Relaxed structures: P4/mmm FePt(001) on P-4m2 InGaSb2(001) [zincblende (100)]

5 cells of FePt(001) on 2 of InGaSb2(001), with [2-10] along [110]; the film is strained by +3.1% and +3.1% in the plane and −3.4% along its normal. The learned potential PET-MAD placed the film on the substrate, for up to three pairs of terminations. DFT then relaxed up to 6 Å on each side of the interface, with the rest of the substrate held and the rest of the film rigid, and the same atoms of each slab alone.

The interface (20 Fe, 8 Ga, 8 In, 20 Pt and 16 Sb atoms), relaxed in r2SCAN+rVV10:
72
Lattice="4.4447 4.4447 0 -4.4447 4.4447 0 0 0 50.4" pbc="T T F"
In -0.002 0.01 6.933
Sb -0.004 2.684 7.084
Sb -0.002 6.226 7.082
Ga -2.228 2.229 8.628
Ga 2.219 2.226 8.627
Sb 2.245 4.449 10.155
Sb -2.244 4.451 10.156
In 0 0 11.854
In 0 4.445 11.854
Sb 0 2.222 13.561
Sb 0 6.667 13.561
Ga -2.222 2.222 15.048
Ga 2.222 2.222 15.048
Sb -2.222 4.445 16.534
Sb 2.222 4.445 16.534
In 0 0 18.242
In 0 4.445 18.242
Sb 0 2.222 19.949
Sb 0 6.667 19.949
Ga -2.222 2.222 21.436
Ga 2.222 2.222 21.436
Sb -2.222 4.445 22.922
Sb 2.222 4.445 22.922
In 0 0 24.63
In 0 4.445 24.63
Sb 0.466 6.607 26.317
Sb -0.208 2.271 26.415
Ga -2.074 6.785 26.969
In 0.561 5.347 29.081
Ga -0.682 2.447 29.223
Sb 3.137 3.962 29.158
Sb -2.446 5.316 29.216
Fe 1.209 3.039 31.027
Fe 0.273 0.538 31.126
Fe -1.357 3.91 31.116
Fe 2.258 5.833 31.106
Fe -0.652 6.676 31.104
Pt 0.365 4.901 32.79
Pt 1.213 7.569 32.775
Pt 2.994 3.998 32.881
Pt -2.33 5.777 32.897
Pt -0.538 2.237 32.969
Fe -0.515 6.657 34.65
Fe 0.352 0.405 34.676
Fe 1.249 3.15 34.679
Fe -1.445 4.027 34.668
Fe 2.087 5.794 34.664
Pt -0.542 2.23 36.464
Pt 3.014 4.007 36.464
Pt 0.347 4.896 36.464
Pt -2.32 5.785 36.464
Pt 1.236 7.563 36.464
Fe 0.347 0.452 38.256
Fe 1.236 3.119 38.256
Fe -1.431 4.007 38.256
Fe 2.125 5.785 38.256
Fe -0.542 6.674 38.256
Pt -0.542 2.23 40.048
Pt 3.014 4.007 40.048
Pt 0.347 4.896 40.048
Pt -2.32 5.785 40.048
Pt 1.236 7.563 40.048
Fe 0.347 0.452 41.84
Fe 1.236 3.119 41.84
Fe -1.431 4.007 41.84
Fe 2.125 5.785 41.84
Fe -0.542 6.674 41.84
Pt -0.542 2.23 43.632
Pt 3.014 4.007 43.632
Pt 0.347 4.896 43.632
Pt -2.32 5.785 43.632
Pt 1.236 7.563 43.632

The strained slab of P4/mmm FePt(001) alone (20 Fe and 20 Pt atoms), relaxed in r2SCAN+rVV10:
40
Lattice="4.4447 4.4447 0 -4.4447 4.4447 0 0 0 25.6" pbc="T T F"
Fe -0.433 6.699 6.546
Fe 1.518 3.206 6.58
Fe -1.367 4.217 6.578
Fe -3.918 4.741 6.579
Fe 2.047 5.745 6.582
Pt -0.433 2.253 8.135
Pt -3.087 3.125 8.317
Pt 3.144 4.041 8.318
Pt 0.438 4.911 8.333
Pt -2.219 5.83 8.317
Fe 0.455 0.517 10.104
Fe 1.308 3.134 10.105
Fe -1.321 3.988 10.106
Fe 2.279 5.817 10.105
Fe -0.433 6.702 10.12
Pt -0.431 2.254 11.904
Pt -3.097 3.143 11.904
Pt 3.125 4.032 11.904
Pt 0.458 4.921 11.904
Pt -2.208 5.809 11.904
Fe 0.458 0.476 13.696
Fe 1.347 3.143 13.696
Fe -1.32 4.032 13.696
Fe 2.236 5.809 13.696
Fe -0.431 6.698 13.696
Pt -0.431 2.254 15.488
Pt -3.097 3.143 15.488
Pt 3.125 4.032 15.488
Pt 0.458 4.921 15.488
Pt -2.208 5.809 15.488
Fe 0.458 0.476 17.28
Fe 1.347 3.143 17.28
Fe -1.32 4.032 17.28
Fe 2.236 5.809 17.28
Fe -0.431 6.698 17.28
Pt -0.431 2.254 19.072
Pt -3.097 3.143 19.072
Pt 3.125 4.032 19.072
Pt 0.458 4.921 19.072
Pt -2.208 5.809 19.072

The interface (20 Fe, 8 Ga, 8 In, 20 Pt and 16 Sb atoms), relaxed in r2SCAN+rVV10:
72
Lattice="4.4447 4.4447 0 -4.4447 4.4447 0 0 0 50.4" pbc="T T F"
Ga 2.224 2.224 6.817
Sb -2.216 4.168 6.824
Sb 2.224 4.727 6.829
In 0.003 0.003 8.61
In 0 4.449 8.614
Sb 0.005 2.225 10.345
Sb -0.005 6.671 10.346
Ga -2.222 2.222 11.813
Ga 2.222 2.222 11.813
Sb -2.222 4.445 13.3
Sb 2.222 4.445 13.3
In 0 0 15.007
In 0 4.445 15.007
Sb 0 2.222 16.715
Sb 0 6.667 16.715
Ga -2.222 2.222 18.201
Ga 2.222 2.222 18.201
Sb -2.222 4.445 19.688
Sb 2.222 4.445 19.688
In 0 0 21.395
In 0 4.445 21.395
Sb 0 2.222 23.103
Sb 0 6.667 23.103
Ga -2.222 2.222 24.59
Ga 2.222 2.222 24.59
Sb -2.817 4.462 26.021
Sb 2.339 4.451 26.11
In -0.278 4.173 27.056
In 3.289 4.687 28.874
Sb 1.652 1.961 29.159
Sb 0.372 6.147 29.233
Ga -0.883 3.159 29.474
Fe 1.164 4.041 31.105
Fe -1.537 4.944 31.129
Fe -0.781 7.607 31.138
Fe 0.078 1.269 31.167
Fe 2.035 6.604 31.164
Pt -3.347 3.993 32.831
Pt 1.963 2.223 32.907
Pt -0.678 3.125 32.886
Pt 0.203 5.782 32.907
Pt 2.861 4.875 32.995
Fe 0.217 1.325 34.707
Fe 1.059 3.989 34.716
Fe -1.598 4.885 34.692
Fe 1.973 6.7 34.706
Fe -0.669 7.535 34.707
Pt 1.974 2.22 36.502
Pt -0.693 3.109 36.502
Pt -3.36 3.998 36.502
Pt 2.863 4.886 36.502
Pt 0.196 5.775 36.502
Fe 0.196 1.331 38.294
Fe 1.085 3.998 38.294
Fe -1.582 4.886 38.294
Fe 1.974 6.664 38.294
Fe -0.693 7.553 38.294
Pt 1.974 2.22 40.086
Pt -0.693 3.109 40.086
Pt -3.36 3.998 40.086
Pt 2.863 4.886 40.086
Pt 0.196 5.775 40.086
Fe 0.196 1.331 41.878
Fe 1.085 3.998 41.878
Fe -1.582 4.886 41.878
Fe 1.974 6.664 41.878
Fe -0.693 7.553 41.878
Pt 1.974 2.22 43.67
Pt -0.693 3.109 43.67
Pt -3.36 3.998 43.67
Pt 2.863 4.886 43.67
Pt 0.196 5.775 43.67

The interface (20 Fe, 8 Ga, 8 In, 20 Pt and 16 Sb atoms), relaxed in r2SCAN+rVV10:
72
Lattice="4.4447 4.4447 0 -4.4447 4.4447 0 0 0 50.4" pbc="T T F"
Ga 2.224 2.224 6.597
Sb -2.216 4.168 6.604
Sb 2.224 4.727 6.608
In 0.003 0.003 8.39
In 0 4.449 8.393
Sb 0.005 2.225 10.125
Sb -0.005 6.671 10.125
Ga -2.222 2.222 11.593
Ga 2.222 2.222 11.593
Sb -2.222 4.445 13.079
Sb 2.222 4.445 13.079
In 0 0 14.787
In 0 4.445 14.787
Sb 0 2.222 16.494
Sb 0 6.667 16.494
Ga -2.222 2.222 17.981
Ga 2.222 2.222 17.981
Sb -2.222 4.445 19.468
Sb 2.222 4.445 19.468
In 0 0 21.175
In 0 4.445 21.175
Sb 0 2.222 22.883
Sb 0 6.667 22.883
Ga -2.222 2.222 24.369
Ga 2.222 2.222 24.369
Sb 2.338 4.417 25.834
Sb -2.226 4.471 25.878
In 0.072 4.658 27.498
In 0.071 8.565 27.723
Sb -0.707 2.221 28.928
Sb 2.324 2.652 29.387
Ga 0.799 6.301 29.5
Pt -0.205 8.079 31.134
Pt -1.994 2.753 31.212
Pt 1.568 4.492 31.197
Pt -1.089 5.363 31.16
Pt 0.636 1.802 31.279
Fe 2.505 2.71 32.948
Fe -2.869 4.483 32.95
Fe 0.64 6.302 32.938
Fe -0.192 3.621 32.957
Fe 3.284 5.373 32.961
Pt 0.676 1.829 34.721
Pt -1.991 2.719 34.741
Pt 1.56 4.497 34.741
Pt -1.102 5.387 34.745
Pt -0.213 8.059 34.748
Fe 2.452 2.72 36.538
Fe -0.215 3.609 36.538
Fe -2.881 4.498 36.538
Fe 3.341 5.387 36.538
Fe 0.674 6.276 36.538
Pt 0.674 1.831 38.329
Pt -1.993 2.72 38.329
Pt 1.563 4.498 38.329
Pt -1.104 5.387 38.329
Pt -0.215 8.054 38.329
Fe 2.452 2.72 40.121
Fe -0.215 3.609 40.121
Fe -2.881 4.498 40.121
Fe 3.341 5.387 40.121
Fe 0.674 6.276 40.121
Pt 0.674 1.831 41.913
Pt -1.993 2.72 41.913
Pt 1.563 4.498 41.913
Pt -1.104 5.387 41.913
Pt -0.215 8.054 41.913
Fe 2.452 2.72 43.705
Fe -0.215 3.609 43.705
Fe -2.881 4.498 43.705
Fe 3.341 5.387 43.705
Fe 0.674 6.276 43.705

The strained slab of P4/mmm FePt(001) alone (20 Fe and 20 Pt atoms), relaxed in r2SCAN+rVV10:
40
Lattice="4.4447 4.4447 0 -4.4447 4.4447 0 0 0 25.6" pbc="T T F"
Pt 0.663 1.836 6.612
Pt -2.004 2.725 6.612
Pt 1.552 4.503 6.612
Pt -1.115 5.392 6.612
Pt -0.226 8.059 6.612
Fe 2.441 2.725 8.281
Fe -0.226 3.614 8.281
Fe -2.892 4.503 8.281
Fe 3.33 5.392 8.281
Fe 0.663 6.281 8.281
Pt 0.664 1.836 10.127
Pt -2.003 2.725 10.127
Pt 1.553 4.503 10.127
Pt -1.114 5.392 10.127
Pt -0.225 8.059 10.127
Fe 2.442 2.725 11.904
Fe -0.225 3.614 11.904
Fe -2.892 4.503 11.904
Fe 3.331 5.392 11.904
Fe 0.664 6.281 11.904
Pt 0.664 1.836 13.696
Pt -2.003 2.725 13.696
Pt 1.553 4.503 13.696
Pt -1.114 5.392 13.696
Pt -0.225 8.059 13.696
Fe 2.442 2.725 15.488
Fe -0.225 3.614 15.488
Fe -2.892 4.503 15.488
Fe 3.331 5.392 15.488
Fe 0.664 6.281 15.488
Pt 0.664 1.836 17.28
Pt -2.003 2.725 17.28
Pt 1.553 4.503 17.28
Pt -1.114 5.392 17.28
Pt -0.225 8.059 17.28
Fe 2.442 2.725 19.072
Fe -0.225 3.614 19.072
Fe -2.892 4.503 19.072
Fe 3.331 5.392 19.072
Fe 0.664 6.281 19.072
